Relaxed structures: I4/mmm Sr2TiO4(110) on R-3c AlF3(01-12)

2 cells of Sr2TiO4(110) on 3 of AlF3(01-12), with [1-1-1] along [20-2-1]; the film is strained by +5.0% and −0.8% in the plane and −1.1% along its normal. The learned potential PET-MAD placed the film on the substrate, for up to three pairs of terminations. DFT then relaxed up to 6 Å on each side of the interface, with the rest of the substrate held and the rest of the film rigid, and the same atoms of each slab alone.

The interface (36 Al, 108 F, 56 O, 28 Sr and 14 Ti atoms), relaxed in r2SCAN+rVV10:
242
Lattice="4.7951 4.9969 0 -9.5902 4.9969 0 0 0 53.76" pbc="T T F"
F -0.484 1.122 7.023
F -5.279 6.119 7.023
F -0.484 6.119 7.023
F -8.485 4.502 8.349
F -3.69 4.502 8.349
F 1.106 4.502 8.349
F -3.277 2.048 8.404
F 1.519 2.048 8.404
F -3.277 7.045 8.404
Al 0.034 0.986 8.605
Al -4.761 5.983 8.605
Al 0.034 5.983 8.605
Al -2.402 3.463 8.954
Al 2.393 3.463 8.954
Al -2.402 8.46 8.954
F -0.945 2.482 9.116
F -6.164 4.879 9.067
F -1.369 4.879 9.067
F 3.426 4.879 9.067
F -5.74 7.479 9.116
F -0.945 7.479 9.116
F 0.468 0.884 10.459
F -4.327 5.881 10.459
F 0.468 5.881 10.459
F -2.943 3.39 10.598
F 1.852 3.39 10.598
F -2.943 8.387 10.598
F -1.443 1.811 11.9
F -5.755 4.304 11.896
F -0.96 4.304 11.896
F 3.835 4.304 11.896
F -6.238 6.808 11.9
F -1.443 6.808 11.9
Al 0.007 0.793 12.219
Al -4.788 5.79 12.219
Al 0.007 5.79 12.219
Al -2.393 3.288 12.298
Al 2.402 3.288 12.298
Al -2.393 8.285 12.298
F -3.839 2.273 12.616
F 0.956 2.273 12.616
F -8.149 4.771 12.616
F -3.354 4.771 12.616
F 1.441 4.771 12.616
F -3.839 7.269 12.616
F -0.485 0.692 13.995
F -1.913 3.191 13.995
F 2.882 3.191 13.995
F -5.28 5.689 13.995
F -0.485 5.689 13.995
F -1.913 8.187 13.995
F 1.441 1.61 15.374
F -3.839 4.108 15.374
F 0.956 4.108 15.374
F -3.354 6.607 15.374
F 1.441 6.607 15.374
F -3.839 9.105 15.374
Al 0 0.593 15.723
Al -2.398 3.092 15.723
Al 2.398 3.092 15.723
Al -4.795 5.59 15.723
Al 0 5.59 15.723
Al -2.398 8.088 15.723
F -0.957 2.075 16.073
F -6.236 4.573 16.073
F -1.441 4.573 16.073
F 3.354 4.573 16.073
F -5.752 7.072 16.073
F -0.957 7.072 16.073
F -2.882 2.993 17.452
F 1.913 2.993 17.452
F -9.106 5.491 17.452
F -4.311 5.491 17.452
F 0.485 5.491 17.452
F -2.882 7.99 17.452
F -1.441 1.412 18.831
F -5.752 3.911 18.831
F -0.957 3.911 18.831
F -6.236 6.409 18.831
F -1.441 6.409 18.831
F -5.752 8.908 18.831
Al 0 0.395 19.18
Al -2.398 2.894 19.18
Al 2.398 2.894 19.18
Al -4.795 5.392 19.18
Al 0 5.392 19.18
Al -2.398 7.891 19.18
F 0.957 1.877 19.53
F -8.149 4.376 19.53
F -3.354 4.376 19.53
F 1.441 4.376 19.53
F -3.839 6.874 19.53
F 0.956 6.874 19.53
F -0.485 0.297 20.909
F -1.913 2.795 20.909
F -5.28 5.293 20.909
F -0.485 5.293 20.909
F -6.708 7.792 20.909
F -1.913 7.792 20.909
F 0.951 3.688 22.237
F -3.828 3.717 22.282
F -8.152 6.194 22.338
F -3.347 6.212 22.299
F 1.445 6.214 22.25
F -3.86 8.708 22.323
Al -2.394 2.699 22.625
Al 2.39 2.686 22.648
Al 0.014 5.186 22.579
Al -2.399 7.698 22.638
Al -0.008 0.191 22.709
Al -4.798 5.199 22.656
F -0.956 1.691 22.995
F -6.24 4.176 22.97
F -1.419 4.177 23.012
F 3.321 4.184 22.999
F -5.756 6.689 22.987
F -0.941 6.661 22.991
F 0.621 5.009 24.262
F -2.87 2.581 24.353
F 1.873 2.577 24.4
F -4.368 5.116 24.372
F -2.893 7.638 24.369
F -9.169 5.119 24.485
F -1.411 5.913 25.575
F -1.502 1.106 25.724
F -5.778 3.518 25.723
F -6.276 5.946 25.73
F -5.817 8.558 25.704
Al 0.057 4.972 25.878
Al -2.48 2.508 26.101
F -0.924 3.525 26.076
Al -7.158 7.442 26.122
Al -2.402 7.481 26.069
F -3.294 4.032 26.249
Al -4.813 4.992 26.197
Al 4.628 5.028 26.319
F -3.859 6.518 26.367
F 0.836 6.451 26.389
F 1.384 3.961 26.517
F 0.947 1.481 26.602
F -3.469 8.938 26.687
F -1.734 7.135 27.616
F -6.487 7.329 27.75
F -2.408 2.484 27.893
O -4.868 4.778 27.978
O 3.867 5.049 27.985
O 0.886 5.253 29.283
Ti 2.805 5.899 29.33
Sr -0.39 7.585 29.449
Ti -4.94 5.78 29.52
Sr -3.994 9.001 29.451
Sr 1.735 2.728 29.618
Sr -1.817 4.288 29.552
O -3.188 6.631 29.669
O -0.583 2.104 29.785
O -6.785 5.242 29.837
O -3.001 2.285 30.69
O 3.155 4.765 30.727
O -5.491 7.316 30.671
O -4.317 4.584 30.762
Ti -3.565 3.361 32.113
O -1.741 4.336 32.091
Sr 0.779 5.191 32.119
Ti -5.894 8.422 32.126
Sr -0.612 1.709 32.205
O 1.762 2.699 32.193
Sr -6.529 5.168 32.237
Sr -3.01 6.627 32.181
O -0.586 7.508 32.184
O -4.1 9.221 32.216
O -2.931 2.187 33.474
O -4.164 4.681 33.485
O 3.047 4.718 33.474
O -5.368 7.165 33.47
O -0.515 1.773 34.846
Sr 1.916 2.679 34.847
Sr -1.82 4.173 34.848
O -6.582 5.073 34.846
O 0.61 5.073 34.846
Ti -4.747 5.924 34.846
Ti 2.446 5.924 34.846
O -2.913 6.77 34.846
Sr -0.481 7.676 34.847
Sr -4.217 9.17 34.848
O -2.95 2.174 36.203
O -4.148 4.673 36.203
O 3.045 4.673 36.203
O -5.348 7.171 36.203
Sr -0.621 1.675 37.563
O 1.809 2.575 37.56
Ti -3.548 3.425 37.561
O -1.714 4.271 37.56
Sr -6.475 5.177 37.562
Sr 0.717 5.177 37.562
Sr -3.019 6.672 37.563
O -0.588 7.572 37.56
Ti -5.945 8.422 37.561
O -4.112 9.268 37.56
O -2.949 2.174 38.917
O -4.149 4.673 38.918
O 3.044 4.673 38.918
O -5.346 7.171 38.917
O -0.515 1.773 40.275
Sr 1.916 2.679 40.276
Sr -1.82 4.173 40.277
O -6.582 5.073 40.275
O 0.61 5.073 40.275
Ti -4.747 5.924 40.275
Ti 2.446 5.924 40.275
O -2.913 6.77 40.275
Sr -0.481 7.676 40.276
Sr -4.217 9.17 40.277
O -4.117 4.641 41.554
O 3.076 4.641 41.554
O -2.931 2.143 41.699
O -5.329 7.14 41.699
Sr -0.622 1.683 42.94
Sr -3.02 6.68 42.94
O 1.774 2.606 42.982
Ti -3.537 3.402 43.014
O -1.715 4.289 43.013
Sr -6.486 5.199 42.969
Sr 0.706 5.199 42.969
O -0.623 7.603 42.982
Ti -5.934 8.399 43.014
O -4.113 9.286 43.013
O -4.269 4.854 44.134
O 2.924 4.854 44.134
O -3.089 2.406 44.514
O -5.486 7.403 44.514
O -0.658 1.863 45.646
Sr 1.848 2.63 45.625
O -3.056 6.86 45.646
Sr -0.55 7.627 45.625
Sr -1.73 4.155 45.653
O -6.575 5.258 45.681
O 0.618 5.258 45.681
Ti -4.644 5.706 45.693
Ti 2.549 5.706 45.693
Sr -4.128 9.152 45.653
O -4.024 4.41 46.736
O 3.169 4.41 46.736

The strained slab of I4/mmm Sr2TiO4(110) alone (56 O, 28 Sr and 14 Ti atoms), relaxed in r2SCAN+rVV10:
98
Lattice="4.7951 4.9969 0 -9.5902 4.9969 0 0 0 32" pbc="T T F"
O -4.046 4.438 6.833
O 3.146 4.437 6.833
O -0.66 1.865 7.944
Sr 1.832 2.65 7.943
Sr -1.753 4.18 7.919
O -6.589 5.263 7.908
O 0.603 5.263 7.908
Ti -4.66 5.726 7.884
Ti 2.532 5.725 7.884
O -3.058 6.862 7.944
Sr -0.566 7.648 7.944
Sr -4.151 9.177 7.92
O -3.094 2.419 9.041
O -5.492 7.416 9.041
O -4.279 4.859 9.433
O 2.913 4.859 9.433
O -1.726 4.302 10.548
O -4.124 9.299 10.548
Sr -0.624 1.689 10.627
O 1.765 2.609 10.576
Ti -3.547 3.412 10.551
Sr -6.507 5.202 10.602
Sr 0.685 5.203 10.601
Sr -3.022 6.688 10.627
O -0.633 7.606 10.576
Ti -5.946 8.408 10.551
O -2.941 2.152 11.863
O -5.339 7.149 11.863
O -4.13 4.65 12.003
O 3.063 4.65 12.003
O -0.526 1.78 13.285
Sr 1.906 2.686 13.286
Sr -1.831 4.181 13.287
O -6.593 5.081 13.285
O 0.6 5.081 13.285
Ti -4.757 5.931 13.285
Ti 2.436 5.931 13.285
O -2.923 6.777 13.285
Sr -0.492 7.683 13.286
Sr -4.228 9.178 13.287
O -2.961 2.182 14.642
O -4.158 4.68 14.642
O 3.034 4.68 14.642
O -5.358 7.179 14.642
Sr -0.632 1.682 16.002
O 1.799 2.582 15.999
Ti -3.558 3.433 16
O -1.725 4.279 15.999
Sr -6.486 5.185 16.001
Sr 0.707 5.185 16.001
Sr -3.029 6.679 16.002
O -0.599 7.579 15.999
Ti -5.956 8.43 16
O -4.122 9.275 15.999
O -2.959 2.182 17.357
O -4.159 4.68 17.357
O 3.033 4.68 17.357
O -5.357 7.179 17.357
O -0.526 1.78 18.714
Sr 1.906 2.686 18.715
Sr -1.831 4.181 18.716
O -6.593 5.081 18.714
O 0.6 5.081 18.714
Ti -4.757 5.931 18.714
Ti 2.436 5.931 18.714
O -2.923 6.777 18.714
Sr -0.492 7.683 18.715
Sr -4.228 9.178 18.716
O -4.127 4.649 19.993
O 3.065 4.649 19.993
O -2.942 2.15 20.138
O -5.339 7.147 20.138
Sr -0.633 1.69 21.379
O 1.764 2.613 21.421
Sr -6.497 5.207 21.408
Sr 0.696 5.207 21.408
Sr -3.03 6.687 21.379
O -0.634 7.61 21.421
Ti -3.547 3.409 21.453
O -1.726 4.297 21.452
Ti -5.945 8.406 21.453
O -4.123 9.294 21.452
O -4.279 4.861 22.573
O 2.914 4.861 22.573
O -3.099 2.414 22.953
O -5.497 7.411 22.953
O -0.669 1.871 24.085
Sr 1.837 2.637 24.064
Sr -1.741 4.163 24.092
O -6.585 5.265 24.12
O 0.607 5.265 24.12
Ti -4.655 5.713 24.132
Ti 2.538 5.713 24.132
O -3.066 6.867 24.085
Sr -0.561 7.634 24.064
Sr -4.138 9.16 24.092
O -4.035 4.418 25.175
O 3.158 4.418 25.175
